Relaxed structures: amorphous Hf68Ba32 oxide

A learned potential made each cell by melting and quenching, and DFT then relaxed it at 0 K.

A cell of the glass, with its volume free (Ba12Hf25O62), relaxed in r2SCAN+rVV10:
99
Lattice="11.515 0 0 0 11.515 0 0 0 11.515" pbc="T T T"
Ba 5.165 5.054 0.199
O 2.993 10.289 0.233
O 7.451 9.035 0.415
O 7.859 4.335 0.453
O 1.028 5.7 0.749
O 5.93 2.19 0.922
Ba 2.793 1.477 0.989
Hf 7.93 2.391 1.046
Hf 11.299 3.757 1.14
O 3.367 3.969 1.343
O 10.037 2.183 1.356
Hf 3.773 8.822 1.407
O 8.032 0.342 1.522
Hf 10.205 0.138 1.801
O 0.649 11.37 1.842
O 8.316 7.117 1.898
Ba 10.875 7.669 1.907
O 3.835 6.81 2.053
O 10.19 5.055 2.231
O 5.408 9.404 2.247
O 9.49 9.74 2.211
Hf 8.206 5.239 2.259
Hf 2.339 5.182 2.421
Hf 7.36 8.792 2.471
O 1.001 3.65 2.764
O 6.156 5.068 2.887
O 2.353 9.264 2.93
O 7.906 3.047 2.978
Ba 5.793 0.315 3.179
O 2.991 0.527 3.456
O 1.085 6.587 3.542
O 10.394 0.202 3.828
Hf 1.309 11.067 3.82
Hf 4.869 6.438 3.857
O 7.652 10.123 3.93
O 6.584 7.589 4.019
O 3.482 4.977 4.112
O 0.068 9.307 4.186
O 8.408 5.283 4.368
Hf 9.587 9.86 4.412
Hf 6.856 3.862 4.508
Hf 1.748 8.133 4.631
O 5.694 2.26 4.755
O 3.686 7.703 4.831
O 9.42 7.842 4.78
Ba 10.903 5.293 4.91
Ba 3.015 2.577 4.954
O 0.993 0.849 5.52
Hf 7.852 6.912 5.633
O 6.002 5.571 5.659
O 1.986 9.988 5.793
Ba 10.046 1.53 5.919
O 6.349 11.329 6.082
O 7.833 3.11 6.167
O 9.321 10.338 6.344
O 1.08 7.069 6.381
Ba 4.464 9.486 6.409
Hf 6.431 1.727 6.673
O 3.526 0.83 6.989
O 4.979 3.229 6.987
O 9.087 6.118 7.029
O 7.393 8.396 6.975
Hf 1.736 11.486 7.258
Hf 7.489 10.376 7.429
Hf 5.022 5.214 7.461
O 4.028 6.956 7.601
Ba 10.448 8.287 7.577
O 8.256 0.845 7.698
Hf 2.16 6.32 7.898
O 3.1 4.491 7.97
O 1.672 1.994 8.367
Hf 3.743 2.34 8.444
O 11.317 11.265 8.372
O 5.821 1.49 8.519
O 5.725 9.907 8.619
O 10.315 2.376 8.742
O 0.569 5.065 8.658
O 2.632 10.195 8.672
Ba 8.532 4.306 8.901
O 6.261 5.431 8.91
Hf 9.629 0.522 9.21
O 8.431 10.269 9.315
Hf 0.445 3.17 9.435
O 1.69 7.3 9.533
Ba 6.774 7.812 9.725
O 3.83 0.801 10.014
Hf 4.207 10.235 10.009
O 4.588 3.229 10.062
O 7.899 1.512 10.545
Hf 5.717 1.576 10.505
Hf 0.282 6.17 10.464
O 10.615 7.671 10.556
Ba 0.743 9.918 10.568
O 10.66 4.46 10.727
O 4.557 8.404 11.017
O 5.874 11.132 11.073
O 9.994 11.33 11.154
O 0.908 2.636 11.257
Hf 7.847 10.789 11.304

A cell of the glass, with its volume free (Ba12Hf26O64), relaxed in r2SCAN+rVV10:
102
Lattice="11.529 0 0 0 11.529 0 0 0 11.529" pbc="T T T"
O 6.739 7.729 0.184
O 4.648 9.35 0.24
O 11.414 7.581 0.297
O 9.258 9.414 0.64
O 2.897 5.223 0.714
Ba 8.5 2.057 0.818
Hf 5.644 11.374 0.769
Ba 3.285 2.372 0.904
O 6.07 1.713 0.976
O 1.773 9.72 0.971
Ba 8.893 6.824 1.102
Ba 0.209 4.489 1.156
Hf 11.234 9.335 1.326
O 0.74 1.924 1.357
O 10.834 11.378 1.614
O 8.055 4.407 1.72
O 3.786 11.388 1.718
Hf 5.755 8.324 1.894
Hf 6.019 4.688 1.961
O 5.004 6.407 2.154
O 6.349 10.296 2.312
O 10.058 2.668 2.809
Hf 3.033 5.518 2.769
O 1.199 6.44 2.756
O 10.168 8.178 2.756
Hf 2.589 10.097 2.8
O 4.486 3.9 2.895
O 4.088 8.714 3.03
Hf 11.521 1.193 3.115
O 1.867 3.916 3.277
O 7.124 7.879 3.301
O 0.81 9.151 3.342
Ba 8.597 10.157 3.541
O 1.687 0.091 3.723
O 7.179 2.259 3.667
Hf 8.495 3.626 3.698
O 6.914 5.113 3.928
Hf 11.389 7.179 3.992
Ba 5.448 0.554 4.436
O 9.499 6.077 4.403
O 10.683 11.266 4.471
O 3.372 6.298 4.651
O 0.311 2.014 4.986
Hf 7.636 6.733 4.96
Hf 4.183 8.108 4.984
O 2.802 9.663 5.043
Hf 1.213 3.698 5.161
Hf 0.695 10.271 5.246
O 0.177 5.451 5.252
O 9.267 3.308 5.481
Ba 5.139 4.272 5.663
O 0.02 8.277 5.702
O 5.309 9.715 5.777
O 5.754 7.046 5.897
O 7.488 11.331 5.903
O 8.448 8.474 6.096
O 2.825 3.639 6.22
Hf 9.897 4.908 6.429
O 7.973 5.612 6.608
Ba 9.848 1.187 6.828
O 1.744 11.032 6.901
O 3.529 8.104 7.007
Hf 7.067 9.764 6.965
O 4.426 0.622 7.057
Hf 3.692 10.313 7.137
O 10.847 10.277 7.113
Ba 1.703 6.291 7.234
O 0.182 3.85 7.302
Hf 10.143 8.393 7.353
O 10.485 6.414 7.76
Hf 5.073 7.142 7.904
Ba 2.408 2.07 8.243
O 9.272 3.81 8.242
O 4.88 5.255 8.266
O 5.38 9.858 8.4
O 8.176 10.516 8.446
O 0.513 8.374 8.518
O 6.821 7.789 8.616
Hf 0.695 10.479 8.647
O 0.136 0.835 8.928
Ba 6.216 0.878 8.947
O 2.703 10.114 9.095
Hf 10.979 4.153 9.22
Ba 7.631 5.401 9.305
O 9.58 8.383 9.358
O 0.955 5.576 9.624
Hf 11.214 7.141 9.948
O 4.42 7.328 9.859
O 3.466 3.499 10.035
Hf 5.915 8.805 10.239
O 9.963 5.55 10.414
Hf 9.082 10.216 10.356
Hf 4.007 5.255 10.547
O 4.517 0.253 10.622
O 9.435 0.612 10.595
O 11.307 10.272 10.582
O 11.118 2.874 10.687
O 1.906 0.628 10.857
O 6.985 10.509 10.868
Hf 2.988 10.547 11.041
Hf 11.477 0.898 11.169
O 5.696 4.755 11.451

A cell of the glass, with its volume free (Ba12Hf25O62), relaxed in r2SCAN+rVV10:
99
Lattice="11.3499 0 0 0 11.3499 0 0 0 11.3499" pbc="T T T"
O 10.723 9.944 0.045
O 6.878 9.293 0.196
O 3.298 5.035 0.284
Ba 0.517 4.879 0.405
O 10.128 7.267 0.44
O 4.883 7.394 0.805
O 2.028 8.908 0.765
O 4.498 1.997 1.067
O 5.796 4.385 1.074
Hf 0.15 8.436 1.312
O 4.594 10.331 1.355
Hf 2.514 1.632 1.58
O 7.724 2.608 1.632
O 0.743 0.536 1.802
Ba 8.218 5.773 1.908
O 8.461 10.426 1.936
Hf 4.326 5.641 2.005
Hf 3.503 8.827 2.088
Hf 6.421 9.965 2.103
O 0.825 6.793 2.233
O 1.612 3.259 2.255
Ba 10.36 2.318 2.445
Hf 5.795 2.702 2.374
O 10.438 4.749 2.641
O 7.39 8.22 2.842
O 6.362 0.556 2.975
O 10.84 9.191 2.984
O 3.386 7.035 3.096
O 4.157 3.952 3.217
O 5.924 5.879 3.284
O 2.819 1.248 3.508
O 5.189 9.133 3.567
O 2.502 9.393 3.663
Hf 9.022 8.984 3.754
Hf 0.03 5.997 3.906
O 9.592 7.019 4.213
O 6.384 2.899 4.348
Hf 2.216 3.182 4.308
Ba 0.699 11.03 4.26
Hf 7.802 0.99 4.424
Hf 6.168 7.562 4.535
O 1.658 5.038 4.648
O 9.12 10.801 4.637
O 9.136 2.408 4.749
Ba 4.45 11.321 4.907
Hf 5.221 4.494 5.05
Hf 2.803 7.839 5.057
O 0.567 2.376 5.221
O 0.94 7.486 5.329
O 4.387 6.399 5.362
O 7.9 8.314 5.412
O 6.874 5.907 5.594
O 3.713 3.021 5.657
O 10.421 5.135 5.724
O 6.845 0.455 5.941
Hf 8.798 6.429 6.229
O 2.658 9.629 6.165
Hf 10.149 3.161 6.294
O 5.431 8.455 6.343
O 5.296 4.565 7.102
O 8.573 4.411 7.236
Hf 5.323 6.52 7.429
Ba 7.559 9.764 7.436
Ba 0.863 5.863 7.464
O 9.843 7.627 7.461
Ba 6.296 2.253 7.614
O 3.319 7.289 7.552
O 4.657 11.307 7.622
O 9.343 1.871 7.693
Hf 3.968 9.43 7.695
Ba 0.421 9.56 7.748
Ba 2.507 1.763 7.919
O 0.261 3.327 7.897
O 7.346 6.652 8.056
O 0.236 0.476 9.043
Hf 8.162 4.982 9.126
O 5.365 8.611 9.101
O 2.634 9.785 9.057
Hf 10.612 2.254 9.229
O 10.046 5.591 9.275
O 4.157 2.741 9.453
O 0.444 7.715 9.51
O 5.138 5.937 9.59
O 8.792 9.236 9.632
Hf 9.868 7.499 9.769
O 6.791 3.54 9.945
Ba 2.834 7.436 10.166
O 9.281 3.469 10.271
Ba 4.67 0.001 10.386
O 7.253 0.472 10.455
Hf 4.828 4.169 10.565
O 7.825 6.44 10.644
Hf 6.216 7.617 10.593
O 0.479 2.397 10.931
Hf 0.509 0.299 11.107
O 9.646 0.984 11.125
Hf 7.949 2.221 11.064
O 2.437 0.583 11.165
Hf 8.692 10.448 11.236

A cell of the glass, with its volume free (Ba12Hf25O62), relaxed in r2SCAN+rVV10:
99
Lattice="11.5334 0 0 0 11.5334 0 0 0 11.5334" pbc="T T T"
Hf 5.524 1.962 0.32
Hf 5.366 9.814 0.321
O 0.192 9.793 0.38
O 3.33 9.659 0.49
O 6.661 3.862 0.578
O 1.237 7.344 0.629
O 3.845 5.712 0.738
O 5.028 0.193 1.227
O 9.825 7.185 1.224
Ba 2.376 0.467 1.343
Ba 8.515 10.918 1.507
Hf 11.251 8.329 1.839
O 7.155 1.554 1.858
Ba 7.308 6.793 1.919
O 6.378 9.245 1.907
O 1.921 3.453 2.166
Hf 3.794 4.225 2.19
O 4.904 2.498 2.316
Ba 3.353 7.909 2.434
O 8.625 4.463 2.549
Hf 7.041 3.44 2.696
O 10.484 9.86 2.801
O 5.715 4.953 3.013
Ba 10.915 4.906 3.071
Hf 5.645 0.692 3.234
O 0.669 7.272 3.277
O 4.498 10.468 3.344
O 3.083 5.69 3.511
O 7.145 11.106 3.814
O 1.939 0.22 3.933
O 5.292 7.431 4.095
O 7.95 8.307 4.14
Hf 6.168 9.308 4.145
O 7.013 2.515 4.566
O 4.08 3.609 4.598
Ba 1.784 2.7 4.82
Hf 4.695 5.607 4.782
O 4.558 1.046 4.996
O 9.678 5.912 5.017
O 2.458 8.916 4.961
Ba 11.272 10.717 4.983
Hf 3.371 10.796 5.058
Hf 1.446 7.18 5.153
O 10.269 3.211 5.54
O 11.238 8.161 5.609
O 0.83 5.176 5.69
Hf 8.91 7.622 5.685
O 5.142 9.835 5.764
Hf 8.359 2.495 6.125
O 3.28 6.254 6.112
Hf 5.021 2.636 6.201
O 5.838 4.565 6.246
Hf 10.449 4.949 6.59
O 9.304 9.338 6.689
O 9.476 0.957 6.76
O 7.361 6.983 6.768
O 2.539 11.223 6.888
O 3.247 3.59 7.198
O 6.772 1.956 7.255
O 1.379 7.273 7.339
O 8.586 4.113 7.398
Ba 3.846 8.473 7.45
Hf 2.105 5.266 7.537
O 9.959 6.735 7.593
Hf 11.169 8.356 7.665
Hf 6.772 5.4 7.827
O 4.44 1.557 7.923
O 11.38 10.417 7.883
Hf 9.235 10.908 7.932
O 7.304 10.854 8.031
O 0.27 4.678 8.227
O 5.339 6.628 8.525
Hf 2.963 0.176 8.755
Hf 6.057 0.534 8.948
Ba 10.992 2.335 8.903
O 4.585 10.532 8.92
Ba 7.103 8.544 9.059
O 2.036 1.984 9.347
Hf 3.804 3.053 9.341
O 5.674 4.08 9.29
O 9.609 9.115 9.325
O 2.982 4.989 9.431
O 0.44 8.287 9.574
O 7.699 5.707 9.704
O 9.906 0.208 9.768
O 3.221 7.554 9.93
Hf 11.184 10.239 10.014
O 1.722 10.634 9.952
Ba 10.102 6.355 10.243
O 4.443 1.162 10.284
O 6.983 1.861 10.276
Hf 7.649 3.781 10.414
Hf 4.605 6.253 10.391
O 9.607 3.756 10.598
O 6.649 10.699 10.69
Hf 1.963 8.683 10.889
O 5.645 7.804 11.195
Ba 1.488 4.755 11.444
O 3.868 3.216 11.53
